Relaxed structures: P-1 Ca2V2O7(101) on Pca21 ZrO2(100)

1 cell of Ca2V2O7(101) on 2 of ZrO2(100), with [010] along [011]; the film is strained by +4.7% and −1.4% in the plane and −0.5% along its normal. The learned potential PET-MAD placed the film on the substrate, for up to three pairs of terminations. DFT then relaxed up to 6 Å on each side of the interface, with the rest of the substrate held and the rest of the film rigid, and the same atoms of each slab alone.

The interface (16 Ca, 112 O, 16 V and 28 Zr atoms), relaxed in r2SCAN+rVV10:
172
Lattice="5.0641 5.0854 0 -5.0641 5.0854 0 0 0 56" pbc="T T F"
O 0.026 3.837 6.764
O 0.026 8.922 6.764
O -2.555 6.23 6.946
O 2.509 6.23 6.946
Zr 1.216 2.555 7.713
Zr 1.216 7.64 7.713
Zr -1.234 5.036 7.869
Zr 3.831 5.036 7.869
O -2.325 3.485 8.568
O 2.74 3.485 8.568
O 0.097 1.267 8.825
O 0.097 6.352 8.825
O 0.111 3.8 9.362
O 0.111 8.885 9.362
O -2.299 5.948 9.691
O 2.765 5.948 9.691
Zr -1.213 2.543 10.31
Zr -1.213 7.628 10.31
Zr -3.875 5.065 10.598
Zr 1.19 5.065 10.598
O -2.859 3.311 11.193
O 2.206 3.311 11.193
O -0.178 1.264 11.611
O -0.178 6.349 11.611
O -0.184 3.803 11.933
O -0.184 8.888 11.933
O -2.889 5.795 12.404
O 2.175 5.795 12.404
Zr 1.179 2.551 12.94
Zr 1.179 7.636 12.94
Zr -1.179 5.094 13.264
Zr 3.885 5.094 13.264
O -2.175 3.252 13.8
O 2.889 3.252 13.8
O 0.195 1.272 14.328
O 0.195 6.357 14.328
O 0.195 3.814 14.512
O 0.195 8.9 14.512
O -2.175 5.795 15.04
O 2.889 5.795 15.04
Zr -1.179 2.551 15.576
Zr -1.179 7.636 15.576
Zr -3.885 5.094 15.9
Zr 1.179 5.094 15.9
O -2.889 3.252 16.436
O 2.175 3.252 16.436
O -0.195 1.272 16.964
O -0.195 6.357 16.964
O -0.195 3.814 17.148
O -0.195 8.9 17.148
O -2.889 5.795 17.676
O 2.175 5.795 17.676
Zr 1.179 2.551 18.212
Zr 1.179 7.636 18.212
Zr -1.179 5.094 18.536
Zr 3.885 5.094 18.536
O -2.175 3.252 19.072
O 2.889 3.252 19.072
O 0.183 1.265 19.554
O 0.186 6.349 19.55
O 0.196 8.891 19.81
O 0.187 3.813 19.851
O -2.199 5.818 20.304
O 2.867 5.839 20.31
Zr -1.188 7.62 20.846
Zr -1.179 2.531 20.877
Zr -3.884 5.072 21.147
Zr 1.239 5.066 21.2
O 2.245 3.32 21.757
O -2.766 3.382 21.865
O -0.16 1.213 22.116
O -0.136 6.33 22.114
O -0.189 8.862 22.468
O -0.116 3.766 22.554
O -2.861 5.934 22.929
O 2.245 5.922 23.057
Zr 1.182 2.461 23.587
Zr -1.294 4.983 23.642
Zr 1.057 7.561 23.58
Zr 3.917 5.044 23.841
O 2.565 3.514 24.563
O -2.484 3.64 24.599
O -0.208 1.501 24.681
O -0.164 6.2 24.662
O 0.209 8.86 25.091
V -3.368 4.233 26.284
O -2.989 5.868 26.341
Ca -1.194 7.459 26.272
O -2.227 3.408 27.091
O -0.002 6.047 27.576
O 0.43 9.012 27.721
O 2.733 3.717 27.765
O -1.018 1.055 28.416
Ca 1.101 2.167 28.42
V 4.03 4.466 28.57
V -0.355 5.555 29.104
O -0.249 3.865 29.214
Ca -2.425 2.668 29.257
O -2.031 6.024 29.454
O 0.84 6.327 30.148
O 3.885 4.041 30.206
O 1.129 1.946 30.675
O -3.168 4.056 30.901
O -1.53 1.72 31.246
V -2.833 5.664 31.257
Ca 2.074 4.888 31.585
Ca 0.042 7.921 31.75
V -0.113 2.019 32.071
O -1.411 5.971 32.082
O 0.249 3.617 32.439
O -4.089 5.747 32.645
O 3.393 3.736 33.142
O 1.234 6.489 33.223
O -1.028 1.608 33.862
Ca -0.568 5.023 34.086
O -2.677 3.785 34.152
V 2.425 7.193 34.297
V 2.96 3.303 34.739
Ca -4.18 5.475 34.945
O -2.065 6.711 34.883
O 1.344 3.796 35.171
O -0.915 9.094 35.813
O 1.99 6.76 35.893
O -0.658 4.744 36.383
O 0.083 1.787 36.598
V 0.433 3.389 36.959
O -3.336 4.528 36.951
Ca 0.28 7.666 37.287
Ca 3.307 5.612 37.465
O 1.854 3.662 37.797
V -1.912 4.796 37.787
O -1.55 6.393 38.154
O -0.824 3.438 38.361
O 1.594 6.513 38.858
O -0.566 9.266 38.938
O -2.827 4.385 39.577
Ca 2.697 2.714 39.801
O 0.588 1.476 39.868
V -4.439 4.884 40.012
V 1.161 6.08 40.454
O 1.2 4.402 40.598
Ca -0.915 3.166 40.66
O -0.455 6.573 40.886
O 2.35 6.785 41.528
O 0.191 9.536 41.609
O -2.457 7.52 42.099
O -1.716 4.564 42.313
O -0.071 2.219 42.666
V -1.366 6.166 42.674
Ca 3.545 5.357 43.002
Ca 1.508 8.389 43.18
V 1.351 2.539 43.48
O 0.041 6.456 43.513
O 1.656 4.152 43.811
O -2.605 6.27 44.081
O -0.168 9.265 44.51
O 2.736 6.956 44.645
O 0.503 2.218 45.298
O -1.279 4.331 45.61
Ca 0.909 5.467 45.592
V -1.16 2.645 45.698
V -0.495 8.855 46.111
O -0.441 7.198 46.332
Ca -2.676 6.068 46.352
O 2.876 4.179 46.493
O -4.442 4.617 47.087
O -1.521 2.148 47.243
O 0.745 4.796 47.938
V 2.087 3.874 48.138
O 1.679 2.188 48.295
Ca -0.305 0.949 48.584
O 3.169 4.516 49.247

The strained slab of P-1 Ca2V2O7(101) alone (16 Ca, 56 O and 16 V atoms), relaxed in r2SCAN+rVV10:
88
Lattice="5.0641 5.0854 0 -5.0641 5.0854 0 0 0 38.4" pbc="T T F"
O 0.398 8.734 7.339
Ca -1.221 7.23 7.931
O -3.196 5.993 8.279
V -3.587 4.304 8.446
O -2.238 3.395 8.651
O -0.012 6.07 9.32
O 2.971 3.54 9.48
O 0.698 9.117 10.1
Ca 1.173 2.119 10.219
O 3.983 6.073 10.236
V 4.058 4.416 10.47
O -0.202 3.862 10.946
V -0.338 5.549 10.867
Ca -2.398 2.727 10.991
O -2.002 5.961 11.274
O 0.828 6.321 11.926
O 3.729 4.013 12.073
O 1.114 1.902 12.48
O -3.145 4.019 12.768
O -1.532 1.728 13.053
V -2.841 5.636 13.087
Ca 2.042 4.913 13.426
Ca 0.034 7.913 13.567
V -0.121 2.011 13.889
O -1.419 5.963 13.899
O 0.241 3.609 14.256
O -4.097 5.739 14.463
O 3.385 3.728 14.96
O 1.225 6.481 15.04
O -1.036 1.6 15.679
Ca -0.576 5.015 15.903
O -2.685 3.777 15.97
V 2.417 7.185 16.114
V 2.952 3.295 16.556
O -2.074 6.703 16.7
Ca -4.188 5.467 16.762
O 1.336 3.788 16.988
O -0.923 9.086 17.63
O 1.982 6.752 17.711
O -0.666 4.736 18.201
O 0.075 1.779 18.415
V 0.425 3.381 18.776
O -3.344 4.52 18.768
Ca 0.272 7.658 19.104
Ca 3.299 5.605 19.283
O 1.846 3.654 19.614
V -1.92 4.788 19.604
O -1.558 6.385 19.972
O -0.832 3.43 20.178
O 1.586 6.505 20.675
O -0.574 9.258 20.755
O -2.835 4.377 21.394
Ca 2.689 2.706 21.619
O 0.58 1.468 21.685
V -4.447 4.876 21.829
V 1.153 6.072 22.271
O 1.192 4.394 22.415
Ca -0.923 3.158 22.477
O -0.463 6.565 22.704
O 2.342 6.777 23.345
O 0.183 9.528 23.426
O -2.465 7.512 23.916
O -1.724 4.556 24.13
O -0.079 2.211 24.483
V -1.374 6.158 24.492
Ca 3.537 5.349 24.819
Ca 1.499 8.381 24.998
V 1.343 2.531 25.297
O 0.033 6.448 25.331
O 1.648 4.144 25.628
O -2.614 6.262 25.899
O -0.176 9.257 26.327
O 2.728 6.948 26.463
O 0.494 2.21 27.115
O -1.287 4.323 27.428
Ca 0.901 5.459 27.409
V -1.168 2.637 27.515
V -0.504 8.847 27.928
O -0.449 7.19 28.149
Ca -2.684 6.06 28.169
O 2.868 4.171 28.311
O -4.45 4.609 28.904
O -1.529 2.14 29.06
O 0.737 4.788 29.755
V 2.079 3.866 29.955
O 1.671 2.18 30.112
Ca -0.313 0.941 30.401
O 3.161 4.508 31.064
